Relaxed structures from a DFT study of the aqueous equilibrium [GaCl4]⁻ + Cl⁻ ⇌ [GaCl5]²⁻

They can include metastable forms and fragments. Learned potentials proposed many of the starting structures.

A dissolved species (5 Cl and 1 Ga atoms, charge -2, singlet), relaxed in B3LYP-D4 in a continuum of water:
6
pbc="F F F"
Ga -0.001 0 0
Cl 0.581 1.192 -2.056
Cl -0.593 -1.192 2.053
Cl -1.721 1.462 0.356
Cl 2.071 0.447 0.851
Cl -0.337 -1.911 -1.205

A dissolved species (5 Cl, 1 Ga, 2 H and 1 O atoms, charge -2, singlet), relaxed in B3LYP-D4 in a continuum of water:
9
pbc="F F F"
Ga 0.666 0.17 -0.056
Cl 2.699 1.302 0.101
Cl -0.652 2.107 -0.682
Cl -0.007 0.538 2.248
Cl 0.828 -0.412 -2.357
Cl 1.47 -1.978 0.567
O -1.41 -0.818 -0.126
H -1.65 -0.809 0.819
H -1.944 -0.101 -0.514

A dissolved species with 12 outer waters (5 Cl, 1 Ga, 24 H and 12 O atoms, charge -2, singlet), relaxed in B3LYP-D4 in a continuum of water:
42
pbc="F F F"
Ga 0.53 -0.337 2.123
Cl 1.436 -0.558 -0.259
Cl -0.371 -0.183 4.375
Cl -0.756 1.377 1.444
Cl 2.63 0.027 2.844
Cl -0.235 -2.45 1.904
O -1.157 -0.674 -4.125
H -0.894 -0.001 -3.448
H -0.368 -0.803 -4.672
O 1.136 3.998 0.837
H 2.03 3.607 0.99
H 0.529 3.303 1.149
O -0.599 1.097 -2.103
H -0.041 0.573 -1.491
H -1.501 1.084 -1.694
O 3.582 2.724 1.096
H 3.351 1.934 1.618
H 3.565 2.408 0.159
O 0.983 3.408 -1.909
H 0.34 2.665 -1.976
H 0.963 3.679 -0.962
O 3.238 1.836 -1.506
H 2.483 2.429 -1.744
H 2.793 1.017 -1.213
O -1.681 -2.851 -2.482
H -1.498 -2.105 -3.102
H -0.792 -3.122 -2.156
O -3.124 0.823 -1.08
H -2.998 -0.084 -0.698
H -3.27 1.397 -0.314
O -2.719 -1.734 -0.218
H -2.003 -1.849 0.431
H -2.368 -2.156 -1.046
O 0.822 -3.483 -1.434
H 1.486 -3.594 -2.131
H 1.048 -2.628 -1.011
O 1.022 -2.957 5.274
H 0.586 -2.114 5.035
H 0.985 -3.476 4.456
O -3.395 -0.734 3.22
H -3.281 -0.909 2.273
H -2.487 -0.584 3.549
